Relaxed structures from a DFT study of Zr on Mo's site at the stacking fault on (110) in MoSi2 (I4/mmm)

They can include metastable forms and reference structures, such as a clean host or a free molecule. Learned potentials proposed many of the starting structures, and made any amorphous part.

A guest at one site (Mo43Si88Zr), relaxed in r2SCAN:
132
Lattice="9.035 0 0 4.4965 7.8366 0 -2.2587 0 24.8242" pbc="T T T"
Si 1.115 0.645 1.172
Si 5.633 0.646 1.172
Mo 3.383 1.959 1.169
Mo 7.901 1.959 1.169
Si 5.651 3.273 1.172
Si 10.168 3.272 1.172
Si 3.363 4.564 1.172
Si 7.881 4.564 1.172
Mo 5.631 5.877 1.169
Mo 10.149 5.877 1.169
Si 7.899 7.191 1.172
Si 12.417 7.191 1.172
Mo -0.001 -0.001 3.428
Si 2.268 1.313 3.432
Si 6.786 1.313 3.434
Si 4.499 2.604 3.432
Si 9.015 2.604 3.434
Mo 2.248 3.919 3.431
Mo 6.767 3.918 3.428
Si 4.518 5.232 3.433
Si 9.035 5.231 3.433
Si 6.745 6.522 3.433
Si 11.263 6.523 3.433
Mo 9.014 7.836 3.431
Si 1.112 0.643 5.695
Si 5.63 0.644 5.699
Mo 3.383 1.959 5.686
Mo 7.9 1.959 5.69
Si 5.654 3.274 5.695
Si 10.171 3.273 5.699
Si 3.363 4.563 5.692
Si 7.883 4.565 5.696
Mo 5.631 5.877 5.691
Mo 10.149 5.877 5.695
Si 7.899 7.191 5.692
Si 12.415 7.189 5.695
Si 2.246 1.299 7.936
Si 4.52 2.618 7.936
Mo 6.781 3.931 7.945
Mo 4.482 7.823 7.945
Mo 4.525 0.003 7.964
Si 6.794 1.314 7.955
Si 9.007 2.603 7.955
Mo 2.241 3.914 7.964
Si 4.52 5.227 7.959
Si 9.035 5.23 7.959
Si 6.742 6.527 7.959
Si 11.263 6.524 7.959
Si 1.127 0.618 10.207
Si 5.716 0.605 10.212
Zr 3.383 1.959 10.247
Mo 7.901 1.959 10.219
Si 1.049 3.313 10.212
Si 5.639 3.299 10.205
Si 3.398 4.588 10.23
Si 7.897 4.574 10.214
Mo 5.631 5.877 10.218
Mo 10.149 5.877 10.213
Si 3.365 7.18 10.214
Si 7.865 7.167 10.229
Si 7.923 0.643 12.432
Mo 1.115 1.964 12.433
Mo 5.65 1.954 12.432
Si 7.877 3.277 12.431
Si 5.654 4.56 12.436
Si 10.158 4.576 12.443
Si 5.607 7.195 12.436
Si 10.139 7.18 12.443
Si 3.415 0.589 12.467
Si 3.35 3.33 12.465
Mo 7.893 5.849 12.462
Mo 3.368 5.907 12.462
Mo 2.257 0.004 14.679
Mo 6.777 0.003 14.694
Si 0.005 1.317 14.687
Si 4.537 1.311 14.684
Si 2.228 2.608 14.684
Si 6.76 2.603 14.687
Mo 4.508 3.916 14.679
Mo 9.023 3.916 14.693
Si 2.258 5.233 14.695
Si 6.776 5.225 14.693
Si 4.485 6.531 14.693
Si 9.004 6.523 14.695
Si -1.146 0.645 16.95
Si 3.371 0.646 16.947
Mo 1.126 1.956 16.948
Mo 5.64 1.963 16.949
Si 3.394 3.274 16.947
Si 7.911 3.274 16.95
Mo 3.374 5.875 16.95
Mo 7.888 5.88 16.95
Si 1.102 4.563 16.953
Si 5.62 4.564 16.955
Si 5.641 7.192 16.955
Si 10.159 7.193 16.952
Mo 2.259 0 19.212
Mo 6.776 0 19.211
Si 0.01 1.314 19.211
Si 4.527 1.314 19.211
Si 2.239 2.605 19.212
Si 6.755 2.605 19.211
Mo 4.506 3.918 19.212
Mo 9.024 3.919 19.21
Si 2.258 5.232 19.212
Si 6.775 5.232 19.213
Si 4.486 6.523 19.213
Si 9.004 6.523 19.212
Si -1.144 0.646 21.473
Si 3.374 0.646 21.474
Mo 1.124 1.959 21.472
Mo 5.642 1.959 21.472
Si 3.392 3.273 21.473
Si 7.909 3.273 21.473
Si 1.104 4.564 21.473
Si 5.621 4.564 21.473
Mo 3.372 5.878 21.472
Mo 7.89 5.877 21.472
Si 5.64 7.191 21.473
Si 10.158 7.191 21.473
Mo 2.259 0 23.733
Mo 6.776 0 23.733
Si 0.009 1.314 23.735
Si 4.527 1.314 23.735
Si 2.239 2.605 23.735
Si 6.756 2.605 23.735
Mo 4.507 3.918 23.733
Mo 9.024 3.918 23.733
Si 2.258 5.232 23.735
Si 6.775 5.232 23.735
Si 4.487 6.523 23.735
Si 9.005 6.523 23.735

A guest at one site (Mo43Si88Zr), relaxed in r2SCAN:
132
Lattice="9.035 0 0 4.4965 7.8366 0 -2.2587 0 24.8242" pbc="T T T"
Si 1.116 0.647 1.167
Si 5.632 0.646 1.171
Mo 3.384 1.96 1.162
Mo 7.9 1.959 1.164
Si 5.65 3.272 1.17
Si 10.168 3.273 1.17
Si 3.363 4.564 1.171
Si 7.881 4.564 1.17
Mo 5.631 5.877 1.164
Mo 10.147 5.877 1.162
Si 7.899 7.191 1.171
Si 12.415 7.19 1.167
Mo 0 0 3.415
Mo 4.517 0 3.423
Si 2.269 1.314 3.432
Si 6.784 1.313 3.433
Si 4.499 2.606 3.434
Si 9.016 2.606 3.432
Mo 2.248 3.918 3.424
Mo 6.766 3.918 3.427
Si 4.515 5.231 3.432
Si 9.032 5.231 3.434
Si 6.747 6.523 3.433
Si 11.262 6.522 3.433
Si 5.628 0.644 5.699
Si 1.128 0.655 5.664
Mo 3.394 1.967 5.684
Mo 7.893 1.969 5.684
Si 5.648 3.273 5.697
Si 10.171 3.273 5.699
Si 3.361 4.563 5.699
Si 7.883 4.563 5.697
Mo 5.639 5.867 5.683
Mo 10.137 5.869 5.684
Si 7.904 7.192 5.699
Si 12.403 7.182 5.664
Zr 0 0 7.998
Mo 4.517 0 7.976
Si 2.283 1.32 7.962
Si 6.745 1.333 7.964
Si 4.488 2.606 7.967
Si 9.016 2.642 7.967
Mo 2.248 3.918 7.977
Mo 6.766 3.918 7.979
Si 4.516 5.194 7.967
Si 9.044 5.23 7.966
Si 6.787 6.503 7.964
Si 11.249 6.516 7.962
Si 5.655 0.651 10.224
Mo 3.399 1.966 10.245
Mo 7.892 1.975 10.248
Si 1.102 3.274 10.219
Si 5.619 3.272 10.222
Si 3.395 4.563 10.22
Si 7.913 4.564 10.222
Mo 5.639 5.862 10.248
Mo 10.133 5.871 10.245
Si 7.877 7.185 10.223
Si 1.179 0.653 10.254
Si 3.318 7.183 10.254
Si 3.409 0.641 12.44
Si 7.916 0.649 12.44
Mo 1.124 1.961 12.442
Si 3.362 3.277 12.438
Si 7.873 3.282 12.437
Si 5.659 4.555 12.437
Si 10.169 4.56 12.438
Mo 3.373 5.876 12.443
Si 5.616 7.188 12.439
Si 10.122 7.196 12.439
Mo 5.64 1.958 12.455
Mo 7.891 5.879 12.455
Mo 2.258 0.001 14.683
Mo 6.777 0 14.683
Si 0.014 1.31 14.686
Si 4.529 1.311 14.687
Si 2.238 2.606 14.686
Si 6.754 2.607 14.688
Mo 4.506 3.92 14.679
Mo 9.026 3.917 14.68
Si 2.259 5.231 14.686
Si 6.778 5.23 14.687
Si 4.483 6.526 14.686
Si 9.002 6.526 14.687
Si -1.145 0.645 16.947
Si 3.371 0.645 16.947
Mo 1.124 1.96 16.946
Mo 5.641 1.96 16.944
Si 3.394 3.274 16.947
Si 7.912 3.274 16.947
Si 1.103 4.563 16.947
Si 5.62 4.563 16.947
Mo 3.373 5.877 16.945
Mo 7.89 5.877 16.945
Si 5.642 7.192 16.947
Si 10.16 7.192 16.947
Mo 2.259 0 19.207
Mo 6.776 0 19.206
Si 0.01 1.314 19.208
Si 4.527 1.314 19.209
Si 2.238 2.605 19.208
Si 6.756 2.605 19.209
Mo 4.507 3.918 19.206
Mo 9.024 3.919 19.207
Si 2.258 5.232 19.209
Si 6.776 5.232 19.208
Si 4.486 6.523 19.209
Si 9.004 6.523 19.209
Si -1.144 0.646 21.47
Si 3.374 0.646 21.47
Mo 1.124 1.959 21.467
Mo 5.642 1.959 21.466
Si 3.392 3.273 21.47
Si 7.91 3.273 21.47
Si 1.104 4.564 21.47
Si 5.622 4.564 21.47
Mo 3.372 5.878 21.466
Mo 7.89 5.878 21.467
Si 5.64 7.191 21.47
Si 10.158 7.191 21.47
Mo 2.259 0 23.727
Mo 6.776 0 23.726
Si 0.009 1.314 23.732
Si 4.527 1.313 23.732
Si 2.239 2.605 23.732
Si 6.756 2.605 23.732
Mo 4.507 3.918 23.727
Mo 9.024 3.918 23.727
Si 2.257 5.232 23.732
Si 6.775 5.232 23.732
Si 4.487 6.523 23.732
Si 9.004 6.523 23.732

A guest at one site (Mo43Si88Zr), relaxed in r2SCAN:
132
Lattice="9.035 0 0 4.4965 7.8366 0 -2.2587 0 24.8242" pbc="T T T"
Mo 3.383 1.959 1.148
Si 1.114 0.645 1.168
Si 5.633 0.646 1.168
Mo 7.9 1.959 1.156
Si 5.652 3.273 1.168
Si 10.167 3.272 1.168
Si 3.364 4.565 1.168
Si 7.883 4.565 1.169
Mo 5.631 5.878 1.156
Mo 10.148 5.877 1.158
Si 7.898 7.19 1.168
Si 12.414 7.19 1.169
Si 2.253 1.304 3.4
Si 6.787 1.314 3.435
Si 4.513 2.614 3.4
Si 9.013 2.604 3.435
Mo 2.24 3.934 3.414
Mo 6.777 3.925 3.416
Si 4.518 5.233 3.435
Si 9.031 5.231 3.434
Si 6.744 6.522 3.435
Si 11.266 6.524 3.434
Mo 4.485 7.83 3.416
Mo 9.022 7.821 3.414
Si 1.103 0.64 5.704
Si 5.667 0.624 5.702
Zr 3.383 1.959 5.71
Mo 7.9 1.959 5.71
Si 5.663 3.279 5.704
Si 10.133 3.294 5.703
Si 3.362 4.605 5.703
Si 7.873 4.56 5.704
Mo 5.631 5.878 5.712
Mo 10.148 5.877 5.713
Si 7.9 7.15 5.703
Si 12.424 7.195 5.704
Si 2.255 1.301 8.007
Si 6.791 1.311 7.972
Si 4.51 2.617 8.008
Si 9.01 2.607 7.972
Mo 2.241 3.93 8.014
Mo 6.778 3.925 8.006
Si 4.52 5.231 7.973
Si 9.033 5.23 7.973
Si 6.742 6.523 7.973
Si 11.264 6.524 7.973
Mo 4.484 7.829 8.006
Mo 9.021 7.824 8.014
Si 1.144 0.645 10.225
Si 5.67 0.646 10.223
Mo 7.901 1.959 10.24
Si 1.095 3.272 10.223
Si 5.621 3.273 10.225
Si 3.4 4.565 10.224
Si 7.914 4.566 10.223
Mo 5.631 5.877 10.242
Mo 10.148 5.877 10.238
Si 3.348 7.189 10.222
Si 7.862 7.19 10.224
Mo 3.382 1.959 10.252
Si 3.406 0.643 12.438
Si 7.923 0.644 12.437
Mo 1.124 1.96 12.442
Mo 5.642 1.958 12.442
Si 3.36 3.275 12.438
Si 7.878 3.275 12.437
Si 5.653 4.562 12.439
Si 10.171 4.562 12.436
Mo 3.372 5.878 12.441
Mo 7.891 5.877 12.441
Si 5.609 7.193 12.438
Si 10.127 7.193 12.435
Mo 2.259 0 14.676
Mo 6.777 0 14.676
Si 0.012 1.312 14.684
Si 4.53 1.312 14.684
Si 2.236 2.607 14.684
Si 6.754 2.607 14.684
Mo 4.507 3.918 14.677
Mo 9.024 3.919 14.676
Si 2.261 5.23 14.684
Si 6.778 5.23 14.685
Si 4.484 6.525 14.684
Si 9.002 6.525 14.684
Si -1.146 0.644 16.944
Si 3.372 0.644 16.945
Mo 1.124 1.959 16.939
Mo 5.642 1.959 16.94
Si 3.394 3.274 16.944
Si 7.912 3.274 16.945
Si 1.102 4.563 16.945
Si 5.62 4.563 16.944
Mo 3.372 5.877 16.94
Mo 7.89 5.877 16.939
Si 5.642 7.192 16.945
Si 10.16 7.192 16.944
Mo 2.259 0 19.2
Mo 6.776 0 19.201
Si 0.01 1.314 19.206
Si 4.528 1.314 19.206
Si 2.238 2.604 19.206
Si 6.756 2.604 19.206
Mo 4.507 3.918 19.201
Mo 9.025 3.918 19.2
Si 2.258 5.232 19.206
Si 6.776 5.232 19.206
Si 4.487 6.523 19.206
Si 9.004 6.523 19.206
Si -1.144 0.646 21.467
Si 3.374 0.646 21.467
Mo 1.124 1.959 21.46
Mo 5.642 1.959 21.461
Si 3.393 3.273 21.467
Si 7.91 3.273 21.467
Si 1.105 4.564 21.467
Si 5.622 4.564 21.467
Mo 3.373 5.877 21.461
Mo 7.89 5.877 21.46
Si 5.641 7.191 21.467
Si 10.158 7.191 21.467
Mo 2.259 0 23.721
Mo 6.775 -0.001 23.72
Si 0.008 1.313 23.727
Si 4.527 1.314 23.73
Si 2.24 2.605 23.727
Si 6.757 2.605 23.73
Mo 4.508 3.919 23.72
Mo 9.025 3.918 23.721
Si 2.258 5.232 23.73
Si 6.775 5.232 23.73
Si 4.487 6.523 23.73
Si 9.005 6.523 23.73

A guest at one site (Mo43Si88Zr), relaxed in r2SCAN:
132
Lattice="9.035 0 0 4.4965 7.8366 0 -2.2587 0 24.8242" pbc="T T T"
Si 1.104 0.639 1.176
Si 5.667 0.625 1.176
Zr 3.383 1.959 1.177
Mo 7.901 1.959 1.177
Si 5.662 3.278 1.176
Si 10.134 3.292 1.175
Si 3.363 4.604 1.176
Si 7.876 4.56 1.176
Mo 5.631 5.877 1.177
Mo 10.149 5.877 1.177
Si 7.9 7.15 1.175
Si 12.422 7.193 1.176
Si 6.788 1.313 3.446
Si 9.014 2.604 3.446
Si 4.518 5.233 3.446
Si 9.033 5.23 3.445
Si 6.745 6.521 3.446
Si 11.265 6.523 3.446
Si 2.254 1.304 3.483
Si 4.513 2.612 3.484
Mo 2.24 3.932 3.474
Mo 6.777 3.924 3.469
Mo 4.486 7.83 3.469
Mo 9.023 7.821 3.474
Si 1.112 0.643 5.713
Si 5.632 0.644 5.712
Mo 3.383 1.959 5.741
Mo 7.901 1.959 5.731
Si 5.655 3.274 5.713
Si 10.17 3.273 5.712
Si 3.362 4.563 5.712
Si 7.881 4.563 5.711
Mo 5.631 5.877 5.731
Mo 10.149 5.877 5.73
Si 7.901 7.191 5.712
Si 12.417 7.19 5.711
Mo 4.517 0 7.994
Si 2.269 1.31 7.977
Si 6.788 1.311 7.973
Si 4.496 2.607 7.977
Si 9.013 2.606 7.974
Mo 2.248 3.918 7.994
Mo 6.767 3.918 7.995
Si 4.519 5.229 7.973
Si 9.037 5.23 7.973
Si 6.743 6.525 7.974
Si 11.261 6.525 7.973
Mo 4.495 7.836 7.995
Si 1.146 0.646 10.221
Si 5.664 0.646 10.22
Mo 3.383 1.959 10.229
Mo 7.9 1.959 10.228
Si 1.101 3.272 10.22
Si 5.62 3.272 10.221
Si 3.395 4.565 10.221
Si 7.913 4.565 10.22
Mo 5.631 5.878 10.229
Mo 10.148 5.878 10.229
Si 3.349 7.19 10.22
Si 7.867 7.191 10.22
Si 3.404 0.646 12.433
Si 7.922 0.646 12.432
Mo 1.124 1.96 12.431
Mo 5.641 1.959 12.431
Si 3.361 3.273 12.432
Si 7.878 3.273 12.432
Si 5.653 4.564 12.433
Si 10.17 4.564 12.433
Mo 3.372 5.878 12.431
Mo 7.89 5.878 12.43
Si 5.609 7.191 12.433
Si 10.126 7.191 12.432
Mo 2.259 0.001 14.665
Mo 6.776 0.001 14.665
Si 0.012 1.312 14.679
Si 4.529 1.312 14.679
Si 2.236 2.607 14.679
Si 6.753 2.608 14.679
Mo 4.507 3.919 14.666
Mo 9.024 3.919 14.665
Si 2.26 5.23 14.679
Si 6.778 5.231 14.679
Si 4.484 6.526 14.679
Si 9.001 6.526 14.679
Si -1.147 0.645 16.939
Si 3.371 0.645 16.939
Mo 1.124 1.96 16.928
Mo 5.641 1.96 16.928
Si 3.394 3.275 16.939
Si 7.911 3.275 16.939
Si 1.102 4.563 16.939
Si 5.62 4.564 16.939
Mo 3.372 5.878 16.928
Mo 7.889 5.878 16.928
Si 5.642 7.193 16.939
Si 10.159 7.193 16.939
Mo 2.259 0 19.189
Mo 6.775 0 19.189
Si 0.009 1.314 19.197
Si 4.527 1.315 19.201
Si 2.239 2.606 19.197
Si 6.756 2.605 19.201
Mo 4.508 3.919 19.189
Mo 9.024 3.919 19.189
Si 2.258 5.232 19.201
Si 6.776 5.233 19.201
Si 4.486 6.524 19.201
Si 9.004 6.523 19.201
Mo 1.124 1.959 21.439
Mo 5.642 1.959 21.449
Mo 3.372 5.878 21.449
Si -1.145 0.645 21.462
Si 3.375 0.646 21.463
Si 3.393 3.273 21.462
Si 7.909 3.273 21.463
Si 1.105 4.565 21.463
Si 5.624 4.565 21.464
Mo 7.89 5.877 21.45
Si 5.64 7.19 21.463
Si 10.156 7.19 21.464
Si -0.006 1.304 23.692
Si 4.528 1.313 23.73
Si 2.254 2.613 23.692
Si 6.755 2.605 23.73
Mo 4.518 3.924 23.709
Mo 9.016 3.933 23.704
Si 2.258 5.233 23.73
Si 6.773 5.23 23.73
Si 4.487 6.522 23.73
Si 9.007 6.524 23.73
Mo 6.764 7.821 23.704
Mo 11.262 7.83 23.709

A guest at one site (Mo43Si88Zr), relaxed in r2SCAN:
132
Lattice="9.035 0 0 4.4965 7.8366 0 -2.2587 0 24.8242" pbc="T T T"
Si 1.114 0.645 1.182
Si 5.648 0.654 1.22
Mo 3.375 1.973 1.208
Mo 7.911 1.965 1.203
Si 5.652 3.273 1.182
Si 10.167 3.271 1.181
Si 3.366 4.565 1.181
Si 7.88 4.562 1.182
Mo 5.621 5.871 1.203
Mo 10.157 5.862 1.208
Si 7.884 7.181 1.22
Si 12.418 7.19 1.182
Si 2.268 1.313 3.449
Si 6.788 1.314 3.449
Si 4.498 2.604 3.449
Si 9.017 2.605 3.448
Si 4.515 5.23 3.447
Si 9.034 5.23 3.449
Si 6.744 6.521 3.45
Si 11.264 6.522 3.449
Mo 0.001 -0.001 3.464
Mo 2.249 3.918 3.462
Mo 6.766 3.918 3.464
Mo 9.014 7.836 3.473
Si 1.114 0.644 5.71
Si 5.632 0.644 5.714
Mo 3.383 1.958 5.725
Mo 7.902 1.959 5.725
Si 5.653 3.273 5.71
Si 10.171 3.273 5.71
Si 3.361 4.562 5.71
Si 7.879 4.562 5.71
Mo 5.63 5.876 5.725
Mo 10.149 5.877 5.725
Si 7.901 7.191 5.714
Si 12.419 7.192 5.71
Mo 0 -0.001 7.988
Mo 4.518 -0.001 7.989
Si 2.271 1.311 7.971
Si 6.789 1.311 7.971
Si 4.495 2.606 7.971
Si 9.013 2.606 7.971
Mo 2.248 3.918 7.988
Mo 6.766 3.918 7.988
Si 4.519 5.229 7.971
Si 9.037 5.229 7.971
Si 6.743 6.524 7.972
Si 11.261 6.524 7.971
Si 1.147 0.646 10.218
Si 5.664 0.646 10.218
Mo 3.383 1.959 10.223
Mo 7.901 1.959 10.222
Si 1.102 3.273 10.217
Si 5.619 3.272 10.217
Si 3.394 4.564 10.218
Si 7.912 4.564 10.218
Mo 5.631 5.877 10.222
Mo 10.149 5.877 10.223
Si 3.35 7.19 10.217
Si 7.868 7.191 10.218
Si 3.405 0.646 12.43
Si 7.923 0.646 12.43
Mo 1.124 1.959 12.424
Mo 5.641 1.959 12.425
Si 3.36 3.272 12.429
Si 7.878 3.273 12.43
Si 5.653 4.564 12.43
Si 10.17 4.564 12.43
Mo 3.372 5.877 12.425
Mo 7.89 5.878 12.424
Si 5.609 7.191 12.429
Si 10.126 7.191 12.429
Mo 2.259 0.001 14.659
Mo 6.776 0.001 14.659
Si 0.012 1.312 14.676
Si 4.529 1.312 14.676
Si 2.236 2.607 14.676
Si 6.754 2.608 14.676
Mo 4.507 3.919 14.659
Mo 9.024 3.919 14.659
Si 2.26 5.23 14.676
Si 6.778 5.23 14.676
Si 4.484 6.526 14.676
Si 9.002 6.525 14.676
Si -1.146 0.645 16.937
Si 3.372 0.646 16.933
Mo 1.123 1.96 16.922
Mo 5.642 1.961 16.922
Si 3.394 3.274 16.937
Si 7.911 3.275 16.937
Si 1.102 4.563 16.937
Si 5.619 4.564 16.937
Mo 3.371 5.878 16.922
Mo 7.889 5.878 16.922
Si 5.641 7.192 16.933
Si 10.159 7.193 16.937
Mo 2.258 0.001 19.174
Mo 6.776 0.001 19.183
Si 0.008 1.315 19.198
Si 4.528 1.315 19.198
Si 2.238 2.606 19.198
Si 6.757 2.607 19.2
Mo 4.506 3.919 19.183
Mo 9.024 3.919 19.185
Si 2.256 5.232 19.199
Si 6.775 5.232 19.198
Si 4.485 6.523 19.198
Si 9.004 6.524 19.199
Si 3.388 0.655 21.427
Mo 1.115 1.975 21.439
Mo 5.652 1.966 21.444
Mo 3.362 5.872 21.444
Mo 7.898 5.863 21.439
Si 5.625 7.183 21.427
Si -1.146 0.647 21.465
Si 3.392 3.275 21.465
Si 7.907 3.272 21.466
Si 1.106 4.566 21.466
Si 5.621 4.563 21.465
Si 10.159 7.191 21.465
Zr 2.259 0 23.736
Mo 6.776 0 23.736
Si -0.025 1.334 23.736
Si 4.538 1.32 23.736
Si 2.238 2.645 23.736
Si 6.751 2.602 23.736
Mo 4.507 3.918 23.736
Mo 9.024 3.918 23.736
Si 2.263 5.235 23.736
Si 6.776 5.191 23.736
Si 4.476 6.517 23.736
Si 9.039 6.502 23.736
